Relaxed structures: amorphous SiO2/HfO2 with an oxide layer of 75% Nb and 25% In

Each slab has the added oxide between SiO2 below and HfO2 above. Learned potentials melted, quenched and relaxed it. DFT then relaxed only its middle, for up to 12 steps.

A slab (Hf24In2Nb6O114Si24), relaxed in r2SCAN:
170
Lattice="10.5 0 0 0 10.5 0 0 0 30" pbc="T T F"
O 7.79 6.24 5.4
O 10.41 6.859 5.391
O 4.939 6.402 5.452
O 6.233 4.165 5.625
O 9.533 4.225 5.731
O 2.525 7.428 5.775
O 0.733 9.463 5.762
O 2.498 0.951 5.941
O 10.414 1.648 6.047
O 7.831 2.153 6.022
Si 6.339 5.727 5.956
Si 9.263 5.832 5.983
Si 0.988 7.881 6.111
O 5.089 1.95 6.184
Si 1.001 0.464 6.388
Si 6.422 2.822 6.493
Si 9.294 2.764 6.456
Si 3.802 6.824 6.567
Si 3.625 1.691 6.852
O 2.949 3.075 7.339
O 4.55 7.909 7.532
O 3.467 5.588 7.601
O 6.349 5.993 7.562
O 9.305 6.053 7.607
O 0.857 7.606 7.713
O 0.977 0.293 7.994
O 1.061 4.887 7.95
O 7.126 8.416 8.037
O 3.947 0.714 8.085
O 9.174 3.035 8.08
O 6.599 3.22 8.08
Si 2.572 4.368 8.213
Si 0.24 6.236 8.343
Si 5.906 7.375 8.268
O 9.079 9.995 8.726
O 6.504 0.295 8.83
Si 7.905 3.385 9.057
Si 7.565 9.588 9.056
Si 4.958 0.442 9.327
Si 0.076 10.392 9.273
O 2.868 4.212 9.776
O 5.6 7.116 9.812
O 0.882 9.103 9.751
O 7.74 4.762 9.924
O 4.317 9.563 9.912
O 0.442 6.549 9.964
O 7.806 2.24 10.204
O 10.439 0.793 10.612
O 5.223 1.453 10.554
O 7.391 8.89 10.592
Si 1.016 7.885 10.737
O 5.242 4.382 10.906
Si 6.311 7.738 11.123
Si 3.66 4.075 11.177
O 2.578 7.962 11.231
Si 6.771 4.873 11.256
Si 3.791 9.064 11.356
O 3.238 2.621 11.746
Nb 6.769 1.915 11.802
O 6.912 6.398 11.822
O 0.02 8.307 12.006
O 5.131 8.388 12.048
O 3.343 10.384 12.19
O 7.205 3.717 12.332
O 3.185 5.153 12.27
In 9.749 10.346 12.267
O 7.934 0.711 12.531
Si 3.751 1.406 12.685
O 5.315 1.611 13.055
O 0.907 5.941 13.29
Si 2.501 5.727 13.606
Nb 10.309 7.409 13.861
O 8.705 6.874 13.992
O 3.158 7.117 14.019
O 2.882 1.559 14.051
O 10.028 9.615 14.264
O 2.579 4.594 14.825
In 4.198 8.232 15.307
Si 3.022 0.679 15.409
O 4.319 10.24 15.425
O 1.741 10.16 15.475
O 0.544 7.498 15.599
Si 0.125 10.315 15.653
O 10.078 1.311 15.836
O 5.702 7.108 16.14
O 4.916 3.242 16.25
Nb 2.684 3.714 16.47
O 2.797 1.8 16.58
O 3.041 7.839 16.997
O 7.912 3.155 17.116
O 10.438 9.57 17.12
O 0.841 3.829 17.172
Nb 1.274 7.949 17.278
Hf 9.829 2.418 17.473
Nb 6.098 2.785 17.517
O 3.414 4.921 17.62
O 6.38 0.936 17.68
O 7.862 6.359 17.922
Nb 6.096 6.792 17.88
O 0.732 6.427 18.107
O 6.024 4.784 18.61
O 0.86 1.495 18.71
O 6.294 8.521 18.663
O 8.909 1.13 18.878
O 1.581 8.903 19.087
O 4.985 2.707 19.206
O 9.404 3.702 19.179
Hf 7.17 10.392 19.193
O 8.874 9.114 19.326
Hf 0.057 10.278 19.348
O 2.242 3.562 19.402
Hf 0.685 4.864 19.365
O 4.671 6.706 19.504
Hf 4.009 4.691 19.605
Hf 7.878 5.104 19.633
O 5.359 10.277 20.133
O 9.659 6.083 20.233
O 2.218 5.942 20.322
O 7.11 6.674 20.606
Hf 5.5 8.232 20.648
O 7.218 1.302 20.747
Hf 1.755 2.163 20.77
Hf 8.961 2.331 20.805
Hf 1.993 7.829 20.79
Hf 5.102 1.686 20.939
Hf 8.835 7.813 20.859
O 3.276 1.006 21.049
O 0.053 0.967 21.056
O 7.537 3.857 21.18
O 0.205 8.756 21.247
O 0.284 3.661 21.263
O 3.926 3.679 21.34
O 3.65 8.683 21.317
O 7.268 9.078 21.34
O 1.966 2.496 22.932
O 5.464 2.495 22.932
O 8.964 2.495 22.933
O 1.962 7.746 22.933
O 5.465 7.746 22.935
O 8.964 7.746 22.935
O 1.968 5.021 23.125
O 5.464 5.02 23.129
O 8.965 5.019 23.132
O 1.966 10.271 23.128
O 5.467 10.27 23.128
O 8.964 10.27 23.133
Hf 0.216 3.907 23.416
Hf 3.715 3.906 23.417
Hf 7.214 3.907 23.417
Hf 0.215 9.156 23.42
Hf 3.715 9.158 23.417
Hf 7.215 9.156 23.422
Hf 1.966 1.243 24.515
Hf 5.466 1.241 24.515
Hf 8.965 1.242 24.517
Hf 1.967 6.491 24.515
Hf 5.465 6.491 24.518
Hf 8.966 6.491 24.518
O 0.216 0.094 24.942
O 3.716 0.095 24.942
O 7.214 0.094 24.947
O 0.216 2.533 24.886
O 3.715 2.535 24.888
O 7.211 2.534 24.888
O 0.218 5.342 24.941
O 3.716 5.344 24.944
O 7.214 5.345 24.942
O 0.215 7.781 24.89
O 3.711 7.785 24.887
O 7.215 7.784 24.893

A slab (Hf24In2Nb6O114Si24), relaxed in r2SCAN:
170
Lattice="10.5 0 0 0 10.5 0 0 0 30" pbc="T T F"
O 7.074 5.351 5.444
O 8.519 3.264 5.515
O 4.987 6.878 5.604
O 9.658 9.838 5.636
O 0.181 1.954 5.783
O 0.359 4.674 5.796
O 10.15 7.222 5.807
O 5.812 2.971 5.882
O 3.707 4.437 5.919
O 2.232 6.563 5.874
O 7.643 7.976 5.885
Si 7.146 3.866 6.113
Si 6.57 6.749 6.094
Si 9.993 3.36 6.207
Si 3.713 6.039 6.267
Si 9.18 8.419 6.311
Si 0.029 0.477 6.435
Si 0.732 6.16 6.375
O 3.584 1.677 6.527
Si 4.358 3.107 6.616
O 1.559 10.446 6.643
Si 2.772 0.63 7.486
O 7.267 3.893 7.737
O 6.54 6.491 7.683
O 9.819 3.483 7.818
O 9.779 0.637 7.88
O 3.912 6.239 7.871
O 9.44 8.628 7.93
O 0.684 6.24 8.005
O 3.672 9.899 8.087
O 4.418 3.445 8.186
O 2.139 1.494 8.714
Si 8.556 4.02 8.692
Si 5.299 6.483 8.695
O 8.817 5.601 9.015
Si 9.726 9.904 8.956
O 5.284 8.006 9.245
Si 10.369 5.928 9.35
Si 4.149 9.126 9.434
Si 4.569 3.944 9.726
O 0.695 10.002 9.679
O 5.466 5.311 9.772
Si 1.403 0.926 10.058
O 8.58 3.23 10.096
O 0.362 4.613 10.187
O 2.94 8.353 10.218
O 8.699 10.096 10.185
O 10.477 7.22 10.288
O 4.713 10.288 10.414
O 3.181 4.341 10.51
O 0.319 1.979 10.555
O 5.33 2.865 10.68
Si 10.042 3.339 10.825
O 2.44 0.743 11.28
Si 3.859 0.129 11.744
Si 2.8 8.019 11.814
Si 8.581 9.932 11.811
Si 10.361 7.526 11.864
Si 3.129 4.885 12.066
O 3.338 6.509 12.1
O 8.972 8.348 12.105
O 7.029 10.332 12.151
Si 5.251 2.768 12.309
O 1.26 8.21 12.278
O 9.857 3.609 12.395
O 4.645 1.242 12.636
O 3.637 9.225 12.556
O 4.312 4.014 12.803
O 1.748 4.582 12.841
O 10.136 6.214 12.757
O 9.516 0.207 12.881
O 6.615 2.614 13.159
Si 0.175 4.744 13.238
O 7.288 5.793 13.817
Nb 6.661 0.458 13.931
In 8.36 7.343 14.463
O 7.608 9.427 14.504
In 7.467 4.025 14.696
O 10.211 4.612 14.734
O 10.021 8.592 14.822
O 8.108 1.349 14.874
O 5.159 10.431 14.893
Nb 9.659 10.368 14.892
O 0.725 0.754 15.339
O 3.662 7.543 15.432
O 6.241 2.778 15.881
O 3.492 2.167 16.197
O 1.703 5.592 16.245
O 4.655 4.749 16.338
Hf 4.396 9.215 16.268
O 8.629 6.521 16.413
O 8.625 3.663 16.512
Nb 3.393 6.107 16.571
O 6.111 7.942 16.669
Hf 10.378 4.788 16.798
O 8.973 10.485 16.83
Hf 1.78 1.46 16.932
Hf 7.89 1.898 16.96
Nb 4.797 2.993 17.243
O 2.648 9.878 17.165
O 0.802 3.122 17.264
Nb 7.435 7.152 17.749
O 5.21 10.155 17.82
O 6.301 2.073 18.246
O 3.531 6.865 18.254
O 7.081 5.487 18.495
O 0.017 5.784 18.517
O 0.645 0.802 18.627
O 3.259 1.368 18.708
O 8.882 1.798 18.691
O 8.739 8.138 18.703
O 4.089 3.835 18.76
Hf 9.397 10.11 18.87
Hf 2.221 10.066 19.283
O 6.027 7.888 19.424
O 7.415 10.307 19.386
Nb 5.638 9.68 19.511
O 0.562 8.861 19.555
Hf 0.118 6.895 20.091
O 3.746 8.987 20.07
Hf 7.318 1.821 20.227
Hf 0.042 2.288 20.301
Hf 3.525 2.542 20.305
O 1.741 3.328 20.337
Hf 3.904 6.963 20.26
Hf 7.232 4.9 20.406
O 6.006 3.307 20.498
O 8.737 3.372 20.542
O 2.025 6.344 20.693
O 5.442 0.704 20.774
O 9.277 0.653 20.805
O 8.955 6.038 20.829
O 2.017 0.801 20.853
O 5.431 5.84 20.858
O 0.253 2.033 22.459
O 3.751 2.033 22.456
O 7.256 2.03 22.456
O 0.256 7.281 22.453
O 3.75 7.284 22.458
O 7.255 7.28 22.453
O 7.254 4.752 22.646
O 0.253 10.004 22.65
O 7.255 10.002 22.649
O 0.255 4.753 22.655
O 3.754 4.754 22.652
O 3.753 10.005 22.655
Hf 2.002 0.619 22.942
Hf 5.504 0.617 22.938
Hf 9.004 0.619 22.94
Hf 2.004 5.869 22.941
Hf 5.504 5.868 22.937
Hf 9.005 5.867 22.936
Hf 0.253 3.281 24.045
Hf 3.754 3.281 24.041
Hf 7.254 3.282 24.039
Hf 0.253 8.531 24.039
Hf 3.753 8.532 24.043
Hf 7.254 8.53 24.039
O 2.003 1.987 24.416
O 5.503 1.985 24.41
O 9.004 1.987 24.415
O 2.002 7.236 24.416
O 5.506 7.234 24.411
O 9.005 7.236 24.409
O 2.004 4.429 24.469
O 5.505 4.427 24.464
O 9 4.429 24.466
O 2.001 9.679 24.467
O 5.505 9.676 24.465
O 9.002 9.678 24.466

A slab (Hf24In2Nb6O114Si24), relaxed in r2SCAN:
170
Lattice="10.5 0 0 0 10.5 0 0 0 29" pbc="T T F"
O 1.726 0.815 5.088
O 8.563 4.352 5.141
O 8.873 7.211 5.221
O 9.904 9.843 5.209
O 4.494 1.259 5.287
O 7.326 1.817 5.412
O 9.898 2.016 5.446
O 2.766 3.223 5.469
O 5.592 3.574 5.693
Si 0.227 0.651 5.75
Si 2.967 1.622 5.78
Si 8.563 2.838 5.827
Si 8.208 5.837 5.797
O 6.58 5.995 5.75
Si 5.797 2.002 5.955
O 1.761 5.754 5.974
Si 9.53 8.482 6.037
Si 2.728 4.519 6.423
Si 5.654 4.928 6.558
O 0.451 7.987 6.591
O 4.114 5.325 6.684
Si 1.43 6.865 7.125
O 8.553 8.902 7.25
O 0.432 0.506 7.366
O 2.876 1.287 7.374
O 8.455 3.114 7.441
O 8.64 5.703 7.368
O 5.712 1.647 7.526
O 2.188 3.916 7.838
O 2.737 7.598 7.755
O 6.353 4.644 8.005
Si 7.969 4.474 8.215
Si 1.719 0.686 8.349
O 0.811 6.047 8.377
Si 8.082 9.222 8.747
O 6.681 10.021 8.668
Si 6.106 1.014 8.925
O 2.207 9.796 8.915
Si 1.448 4.716 9.016
Si 2.694 8.329 9.241
O 9.072 10.25 9.54
O 0.331 3.753 9.63
O 1.534 1.554 9.669
O 7.334 1.761 9.685
O 8.418 4.396 9.734
O 7.894 7.959 9.747
O 4.766 1.139 9.838
O 4.121 8.379 10.005
O 2.269 5.259 10.305
O 1.631 7.767 10.335
Si 8.509 0.954 10.472
Si 0.633 2.498 10.584
O 9.724 1.86 10.915
O 10.244 6.03 10.921
Si 8.939 5.094 11.095
Si 1.324 6.368 11.085
Si 7.563 7.563 11.3
Si 4.593 1.027 11.441
O 7.659 5.968 11.47
Si 4.672 8.557 11.527
O 6.006 7.719 11.665
O 7.876 0.498 11.889
O 5.152 10.069 11.857
O 3.095 1.101 11.986
O 1.339 2.918 11.971
O 5.606 2.018 12.23
O 9.155 4.16 12.402
O 8.53 8.172 12.44
O 1.667 6.34 12.644
O 3.602 8.159 12.658
Si 2.149 1.956 13
Nb 6.919 1.183 13.368
O 1.148 1.026 13.852
Si 8.64 4.043 13.94
O 8.008 2.539 14.045
O 3.106 2.749 14.042
Nb 2.497 7.399 14.013
In 8.199 7.285 14.219
O 7.129 10.054 14.243
O 7.635 5.224 14.421
O 5.545 1.663 14.842
O 1.661 8.877 14.774
O 9.892 4.088 14.984
O 0.896 6.454 15.079
O 3.675 6.595 15.093
O 6.287 7.568 15.056
O 4.503 9.675 15.5
Hf 1.093 0.07 15.565
Nb 4.112 2.381 15.644
Nb 6.17 9.389 15.819
In 5.535 5.913 15.956
O 8.848 7.86 16.044
Nb 0.509 5.096 16.138
O 2.664 1.064 16.216
O 4.635 4.097 16.209
O 9.821 0.651 16.277
O 1.994 4.042 16.298
O 7.094 0.354 16.815
O 4.546 1.99 17.617
O 9.72 5.67 17.61
O 6.462 8.536 17.64
Nb 8.63 0.959 17.69
O 7.037 5.798 17.745
O 9.765 2.818 17.77
O 4.325 6.199 17.817
O 1.495 9.57 17.787
O 1.763 6.072 17.856
Hf 8.333 7.655 17.901
O 7.295 2.554 18.034
Hf 3.064 4.369 18.09
O 4.113 9.446 18.075
O 8.977 9.573 18.238
Hf 3.033 0.679 18.325
O 2.11 2.539 18.341
Hf 8.366 4.219 18.385
Hf 3.08 7.778 18.363
O 4.652 4.134 19.334
O 9.782 0.927 19.436
Hf 5.735 2.298 19.365
Hf 5.724 6.007 19.441
O 9.796 7.626 19.406
Hf 5.711 9.424 19.444
Hf 0.219 9.543 19.419
Hf 0.474 2.567 19.46
Hf 0.448 5.991 19.475
O 7.007 0.596 19.787
O 4.492 0.721 19.779
O 9.792 4.304 19.835
O 4.482 7.674 19.817
O 1.713 0.613 19.922
O 7.08 4.325 19.942
O 1.888 4.436 19.861
O 7.069 7.651 19.877
O 1.771 7.766 19.887
O 0.642 2.473 21.549
O 5.892 2.473 21.555
O 0.64 5.974 21.551
O 5.89 5.975 21.556
O 0.64 9.472 21.55
O 5.889 9.474 21.556
O 3.171 2.474 21.749
O 3.169 5.973 21.75
O 8.419 2.474 21.753
O 8.418 5.977 21.754
O 3.168 9.474 21.75
O 8.417 9.475 21.753
Hf 2.057 0.724 22.034
Hf 7.306 0.725 22.041
Hf 2.058 4.222 22.034
Hf 7.308 4.224 22.04
Hf 2.056 7.723 22.034
Hf 7.304 7.725 22.043
Hf 4.643 2.472 23.14
Hf 9.895 2.474 23.137
Hf 4.641 5.972 23.14
Hf 9.893 5.974 23.137
Hf 4.64 9.473 23.14
Hf 9.893 9.473 23.137
O 0.688 0.725 23.505
O 5.937 0.723 23.513
O 0.689 4.221 23.505
O 5.938 4.223 23.51
O 0.688 7.724 23.508
O 5.936 7.723 23.515
O 3.496 0.724 23.563
O 8.748 0.725 23.566
O 3.497 4.223 23.564
O 8.749 4.226 23.565
O 3.495 7.723 23.562
O 8.748 7.726 23.566

A slab (Hf24In2Nb6O114Si24), relaxed in r2SCAN:
170
Lattice="10.5 0 0 0 10.5 0 0 0 30" pbc="T T F"
O 9.453 1.031 5.478
O 2.692 1.472 5.491
O 0.976 9.902 5.47
O 3.265 4.152 5.713
O 4.354 6.725 5.736
O 9.105 8.671 5.677
O 3.424 9.337 5.663
O 8.498 3.562 5.86
Si 9.963 10.041 5.99
O 0.69 3.065 6.109
O 5.934 4.643 6.148
Si 2.359 10.477 6.085
Si 2.338 2.895 6.241
O 8.193 6.123 6.204
Si 9.647 2.476 6.273
Si 4.397 5.188 6.351
Si 4.208 8.184 6.483
Si 7.524 4.675 6.588
Si 8.807 7.499 6.81
O 5.645 8.907 6.762
O 9.979 10.101 7.612
O 2.252 0.192 7.717
O 10.143 7.243 7.673
O 9.347 2.107 7.836
O 2.799 2.696 7.797
O 3.351 7.867 7.836
O 3.961 5.355 7.92
O 7.769 8.031 7.917
Si 6.704 9.219 7.947
O 7.481 0.161 7.964
O 7.533 4.379 8.175
Si 9.003 0.622 8.393
Si 2.952 1.328 8.662
Si 3.072 6.487 8.672
O 1.5 6.109 8.805
O 4.458 0.77 8.926
Si 0.405 7.284 9.091
O 5.849 9.028 9.301
O 1.181 8.686 9.42
Si 7.127 4.261 9.713
O 6.7 2.704 9.898
O 9.118 0.785 10.024
O 2.036 0.894 9.983
Si 4.9 10.11 10.004
O 5.848 5.155 10.089
O 3.679 6.602 10.172
O 9.926 6.869 10.297
Si 1.98 9.763 10.363
O 8.397 4.696 10.617
O 3.559 9.405 10.551
O 5.847 0.346 11.078
Si 4.847 5.955 11.071
Si 6.237 1.903 11.23
Si 9.298 5.83 11.373
Si 9.112 1.397 11.555
O 4.893 2.586 11.783
O 2.194 3.422 11.814
O 1.27 9.534 11.778
O 10.229 2.524 11.85
O 5.745 7.056 11.867
O 7.637 1.904 12.087
O 0.019 5.067 12.137
O 4.209 4.991 12.212
O 8.377 6.663 12.409
O 9.489 0.169 12.53
Si 3.703 3.468 12.463
Si 0.721 3.649 12.492
Si 0.414 10.059 13.01
Nb 6.718 6.636 13.461
O 6.835 4.818 13.585
O 1.327 0.557 13.86
O 3.575 2.883 13.955
O 10.361 8.851 13.957
O 0.95 3.571 14.137
O 2.312 6.206 14.198
O 4.995 6.964 14.386
O 7.715 7.638 14.848
Si 3.515 6.91 15.006
O 5.298 9.664 15.032
Hf 2.224 1.813 15.066
In 6.853 3.513 15.109
Nb 8.92 9.047 15.177
O 7.99 0.065 15.441
Hf 1.707 4.913 15.641
O 2.965 8.315 15.715
O 5.724 2.048 15.935
O 8.369 2.709 16.282
O 6.139 4.962 16.338
O 3.541 5.88 16.31
O 3.326 0.674 16.359
O 0.531 1.671 16.378
O 2.623 3.338 16.419
Nb 4.478 9.544 16.523
O 0.932 6.558 16.743
O 9.991 9.107 16.659
O 0.088 4.367 16.853
Hf 7.102 1.064 17.085
Hf 1.306 8.436 17.198
O 5.292 7.726 17.357
In 4.262 2.518 17.453
Nb 9.932 2.627 17.45
Nb 5.177 5.787 17.614
O 5.896 10.102 17.719
O 8.644 1.302 18.346
O 2.803 9.044 18.328
O 4.176 4.426 18.448
O 6.14 2.221 18.537
Nb 0.15 5.735 18.494
O 6.795 5.896 18.746
O 9.235 4.284 18.827
O 0.363 7.801 18.861
O 8.1 8.716 18.921
O 1.69 5.13 19.045
O 0.335 2.078 19.203
Hf 6.234 8.104 19.249
O 3.709 1.63 19.322
O 4.486 6.761 19.627
Hf 1.987 1.649 20.221
Hf 7.978 5.138 20.203
O 9.693 6.237 20.191
O 5.042 9.304 20.215
Hf 9.311 8.321 20.341
Hf 3.231 8.576 20.288
Hf 8.879 1.325 20.377
Hf 5.569 1.976 20.412
Hf 3.429 5.096 20.369
O 9.917 10.221 20.59
O 7.168 0.448 20.771
O 7.537 3.205 20.81
O 4.914 3.724 20.825
O 2.146 3.47 20.931
O 2.309 6.87 20.927
O 7.387 7.115 20.866
O 2.183 10.282 20.886
O 3.437 1.673 22.503
O 8.688 1.672 22.504
O 3.437 5.166 22.501
O 8.686 5.169 22.506
O 3.435 8.671 22.498
O 8.684 8.67 22.503
O 0.909 1.675 22.699
O 6.159 1.667 22.692
O 0.907 5.17 22.697
O 6.158 5.164 22.697
O 0.907 8.671 22.699
O 6.157 8.666 22.695
Hf 2.026 3.423 22.987
Hf 7.277 3.417 22.985
Hf 2.022 6.92 22.982
Hf 7.272 6.916 22.986
Hf 2.023 10.423 22.985
Hf 7.274 10.418 22.985
Hf 4.691 1.666 24.086
Hf 9.94 1.672 24.09
Hf 4.688 5.164 24.087
Hf 9.939 5.169 24.09
Hf 4.686 8.666 24.084
Hf 9.936 8.669 24.089
O 0.588 3.423 24.515
O 3.396 3.421 24.462
O 5.838 3.413 24.511
O 8.645 3.42 24.462
O 0.584 6.919 24.511
O 3.392 6.921 24.454
O 5.833 6.915 24.51
O 8.641 6.923 24.461
O 0.584 10.422 24.51
O 3.393 10.418 24.458
O 5.835 10.416 24.508
O 8.643 10.42 24.461

A slab (Hf24In2Nb6O114Si24), relaxed in r2SCAN:
170
Lattice="10.5 0 0 0 10.5 0 0 0 30" pbc="T T F"
O 9.097 1.572 5.44
O 8.231 4.339 5.529
O 7.171 6.848 5.53
O 8.261 9.441 5.586
O 0.413 10.182 5.829
Si 9.341 0.075 6.091
Si 8.939 3.014 6.232
O 5.529 4.785 6.201
Si 7.1 5.345 6.211
Si 7.196 8.347 6.218
O 5.653 8.899 6.236
O 3.192 10.084 6.181
O 5.599 0.946 6.415
O 10.487 3.394 6.743
O 2.897 3.779 6.653
Si 4.717 10.113 6.801
Si 1.708 10.411 6.813
O 1.726 1.472 7.252
O 7.702 2.66 7.256
Si 1.526 3.075 7.317
Si 4.393 4.19 7.259
Si 6.295 1.896 7.553
O 9.164 0.213 7.709
O 7.702 8.119 7.747
O 7.541 5.536 7.77
O 5.116 2.912 7.955
O 1.435 9.415 8.069
O 4.487 10.1 8.41
O 4.138 5.215 8.492
O 6.744 0.899 8.744
Si 7.386 6.855 8.714
O 1.603 3.578 8.85
Si 8.28 0.438 9.029
O 5.848 6.997 9.213
O 8.988 1.731 9.694
Si 1.541 9.199 9.673
Si 4.99 5.728 9.793
O 8.427 6.755 9.928
O 0.855 7.811 10.034
Si 4.345 10.062 10.009
O 8.166 9.751 10.108
O 3.053 9.12 10.243
Si 1.331 3.896 10.386
O 6.022 4.623 10.468
O 0.752 10.326 10.546
O 3.971 1.034 10.581
O 1.254 5.448 10.654
O 5.612 9.454 10.775
O 10.447 3.357 11.014
O 4.035 6.259 10.955
Si 9.216 2.349 11.143
O 2.646 3.283 11.055
Si 0.92 6.851 11.324
Si 7.117 9.55 11.356
Si 8.461 6.885 11.55
Si 3.216 1.928 11.686
O 7.833 3.003 11.715
Si 6.864 4.332 11.853
O 7.575 8.146 12.019
Si 0.643 0.314 12.092
O 9.719 1.129 12.129
O 9.989 6.963 12.059
O 7.855 5.548 12.183
O 7.197 0.227 12.43
O 1.965 1.189 12.389
O 2.077 7.136 12.427
Si 3.552 6.432 12.493
O 4.204 2.365 12.854
O 5.889 4.254 13.126
O 3.401 4.969 13.191
O 4.564 7.339 13.349
O 0.668 9.786 13.335
Si 4.415 3.772 13.625
Nb 7.93 1.178 13.986
O 9.262 2.413 14.261
O 6.53 2.087 14.615
O 3.54 9.418 14.742
Nb 1.788 9.87 14.957
O 4.202 3.462 15.202
Nb 4.771 7.802 15.236
O 8.112 10.313 15.252
O 6.413 6.937 15.444
O 1.159 4.232 15.556
O 1.844 1.077 15.764
In 9.605 3.711 15.812
O 1.14 8.451 15.881
O 3.495 6.807 15.98
O 7.584 4.207 16.135
Hf 5.939 2.996 16.445
In 1.348 6.319 16.444
Hf 2.399 2.923 16.538
O 5.431 8.886 16.855
O 6.219 1.071 16.954
O 9.754 5.497 16.979
O 9.634 2.031 17.087
Hf 7.318 6.05 17.071
Hf 7.342 9.869 17.057
O 5.456 4.956 17.177
O 4.086 2.505 17.561
O 2.575 4.894 17.579
O 8.146 7.958 17.668
O 0.642 7.054 18.322
O 1.417 2.654 18.36
Nb 4.133 5.514 18.457
O 8.838 10.386 18.454
O 6.45 2.944 18.596
O 5.993 6.779 18.657
O 0.773 10.45 18.702
Nb 10.118 1.611 18.765
O 8.029 5.301 18.916
O 3.47 7.204 18.886
Hf 4.946 8.553 18.88
O 6.285 10.196 18.922
Hf 5.031 1.404 18.992
Nb 10.121 5.43 19.024
Hf 10.11 8.642 19.136
O 3.681 10.089 19.062
O 9.541 3.541 19.256
O 3.903 4.44 19.926
Hf 7.55 3.455 20.12
O 9.476 6.721 20.147
Hf 2.227 3.324 20.229
Hf 2.104 0.015 20.252
O 8.764 1.618 20.27
O 3.462 1.715 20.278
Hf 7.384 6.898 20.277
O 0.92 4.911 20.402
Hf 7.638 10.496 20.358
O 8.572 8.776 20.477
O 6.209 1.633 20.726
O 0.908 1.674 20.687
O 5.973 8.45 20.691
O 0.907 8.873 20.668
O 6.506 5.116 20.82
O 2.131 3.389 22.376
O 7.381 3.383 22.381
O 2.13 6.887 22.38
O 7.38 6.887 22.38
O 2.129 10.385 22.375
O 7.381 10.393 22.381
O 4.853 3.386 22.574
O 10.103 3.389 22.572
O 4.854 6.887 22.575
O 10.102 6.888 22.574
O 4.853 10.389 22.57
O 10.102 10.387 22.57
Hf 0.717 1.638 22.857
Hf 5.97 1.638 22.867
Hf 0.718 5.139 22.862
Hf 5.967 5.136 22.864
Hf 0.718 8.638 22.86
Hf 5.968 8.639 22.862
Hf 3.381 3.385 23.963
Hf 8.633 3.386 23.965
Hf 3.382 6.886 23.964
Hf 8.632 6.887 23.964
Hf 3.381 10.386 23.96
Hf 8.633 10.387 23.965
O 2.087 1.638 24.33
O 7.338 1.64 24.344
O 2.087 5.138 24.337
O 7.338 5.139 24.337
O 2.087 8.641 24.335
O 7.338 8.641 24.335
O 4.528 1.635 24.389
O 9.781 1.636 24.385
O 4.529 5.136 24.388
O 9.78 5.137 24.388
O 4.528 8.637 24.386
O 9.78 8.638 24.388
